Relaxed structures: Fm-3m LiF(100) on C2/m Al2O3(100)

2 cells of LiF(100) on 1 of Al2O3(100), with [011] along [010]; the film is strained by +3.5% and +0.0% in the plane and −0.9% along its normal. The learned potential PET-MAD placed the film on the substrate, for up to three pairs of terminations. DFT then relaxed up to 6 Å on each side of the interface, with the rest of the substrate held and the rest of the film rigid, and the same atoms of each slab alone.

The interface (16 Al, 18 F, 18 Li and 24 O atoms), relaxed in r2SCAN+rVV10:
76
Lattice="2.9028 0 0 0 5.6097 0 0 0 51.84" pbc="T T F"
O 1.452 1.139 6.563
O 1.451 4.311 6.588
Al 0 5.534 6.822
Al 1.452 2.719 7.402
O 0.001 2.703 8.417
O 0.001 5.559 8.641
Al 1.452 5.522 9.607
Al 0.001 2.798 10.299
O 1.452 3.965 10.391
O 1.452 1.454 10.497
O 0 2.636 12.245
O 0 0.106 12.373
Al 1.451 1.284 12.415
Al 0 4.162 13.183
O 1.451 4.113 14.164
O 1.451 1.406 14.273
Al 0 1.357 15.255
Al 1.451 4.235 16.023
O 0 5.413 16.065
O 0 2.883 16.193
O 1.451 4.061 17.946
O 1.451 1.531 18.075
Al 0 2.709 18.116
Al 1.451 5.587 18.884
O 0 5.538 19.866
O 0 2.831 19.975
Al 1.451 2.782 20.957
Al 0 0.05 21.725
O 1.451 1.228 21.767
O 1.451 4.308 21.895
O 0.001 5.486 23.655
O 0.001 2.954 23.771
Al 1.452 4.13 23.822
Al 0 1.405 24.588
O 1.452 1.376 25.57
O 1.451 4.232 25.686
Al 0 4.211 26.671
Al 1.451 1.398 27.431
O 0 2.661 27.544
O 0 0.141 27.563
F 1.451 1.409 29.396
Li 2.902 2.917 29.508
Li 2.902 5.499 29.514
F 1.451 4.208 29.634
F 2.902 0.03 31.496
Li 1.451 1.406 31.496
F 2.902 2.781 31.497
Li 1.45 4.209 31.517
Li 2.902 0.01 33.465
F 1.451 1.406 33.471
Li 2.902 2.801 33.465
F 1.451 4.21 33.463
F 2.902 0.003 35.433
Li 1.45 1.406 35.433
F 2.902 2.808 35.433
Li 1.45 4.211 35.433
Li 2.902 0.003 37.398
F 1.45 1.406 37.398
Li 2.902 2.808 37.398
F 1.45 4.211 37.398
F 2.902 0.003 39.363
Li 1.45 1.406 39.363
F 2.902 2.808 39.363
Li 1.45 4.211 39.363
Li 2.902 0.003 41.328
F 1.45 1.406 41.328
Li 2.902 2.808 41.328
F 1.45 4.211 41.328
F 0.001 0.003 43.296
Li 1.455 1.408 43.308
F 0.001 2.807 43.296
Li 1.455 4.213 43.308
Li 0 0.002 45.223
Li 0 2.807 45.223
F 1.455 1.405 45.303
F 1.455 4.21 45.303

The strained slab of Fm-3m LiF(100) alone (18 F and 18 Li atoms), relaxed in r2SCAN+rVV10:
36
Lattice="2.9028 0 0 0 5.6097 0 0 0 30.24" pbc="T T F"
F 1.451 1.407 7.231
F 1.452 4.212 7.23
Li 2.898 0.001 7.29
Li 2.901 2.808 7.29
F 0 0.005 9.223
Li 1.448 1.408 9.21
F 0 2.81 9.223
Li 1.448 4.212 9.213
Li 2.9 0.007 11.189
F 1.451 1.408 11.189
Li 2.897 2.811 11.19
F 1.451 4.213 11.189
F 2.901 0.006 13.158
Li 1.449 1.409 13.158
F 2.901 2.811 13.158
Li 1.449 4.213 13.158
Li 2.901 0.006 15.123
F 1.449 1.409 15.123
Li 2.901 2.811 15.123
F 1.449 4.213 15.123
F 2.901 0.006 17.088
Li 1.449 1.409 17.088
F 2.901 2.811 17.088
Li 1.449 4.213 17.088
Li 2.901 0.006 19.053
F 1.449 1.409 19.053
Li 2.901 2.811 19.053
F 1.449 4.213 19.053
F 0 0.005 21.021
Li 1.454 1.411 21.033
F 0 2.81 21.021
Li 1.454 4.216 21.033
Li 2.901 0.005 22.948
Li 2.901 2.809 22.948
F 1.454 1.408 23.028
F 1.454 4.213 23.028
